Relaxed crystal structures

Zn6SiO8 (P-42m), relaxed in HSE06:
{"group": "P-42m", "cell": {"a": 4.616, "c": 8.513}, "sites": [["Si", "1a", 0, 0, 0], ["Zn", "4m", 0, 0.5, 0.235], ["Zn", "1c", 0, 0, 0.5], ["Zn", "1b", 0.5, 0.5, 0.5], ["O", "4n", 0.205, 0.205, 0.11], ["O", "4n", 0.2528, 0.2528, 0.6323]]}

Sn3SiO8 (Cmmm), relaxed in HSE06:
{"group": "Cmmm", "cell": {"a": 6.504, "b": 6.523, "c": 6.133}, "sites": [["Si", "2a", 0, 0, 0], ["Sn", "2d", 0, 0, 0.5], ["Sn", "4l", 0, 0.5, 0.2391], ["O", "4g", 0.282, 0, 0], ["O", "4h", 0.3078, 0, 0.5], ["O", "8n", 0, 0.1835, 0.2227]]}

Zn6SiO8 (I-42m), relaxed in HSE06:
{"group": "I-42m", "cell": {"a": 4.62, "c": 16.993}, "sites": [["Si", "2a", 0, 0, 0], ["Zn", "8h", 0, 0.5, 0.1177], ["Zn", "4e", 0, 0, 0.2469], ["O", "8i", 0.2044, 0.2044, 0.0552], ["O", "8i", 0.2567, 0.2567, 0.8161]]}

Zn6SiO8 (Cm), relaxed in HSE06:
{"group": "Cm", "cell": {"a": 11.267, "b": 6.345, "c": 5.193, "beta": 90.59}, "sites": [["Si", "2a", 0, 0, 0], ["Zn", "2a", 0.5052, 0, 0.0052], ["Zn", "4b", 0.2374, 0.2461, 0.0253], ["Zn", "2a", 0.676, 0, 0.499], ["Zn", "4b", 0.4191, 0.252, 0.4858], ["O", "2a", -0.0123, 0, 0.309], ["O", "2a", 0.5056, 0, 0.3804], ["O", "4b", 0.2591, 0.2546, 0.3825], ["O", "2a", 0.1393, 0, 0.9168], ["O", "2a", 0.666, 0, 0.8796], ["O", "4b", 0.9323, 0.2162, 0.8828]]}
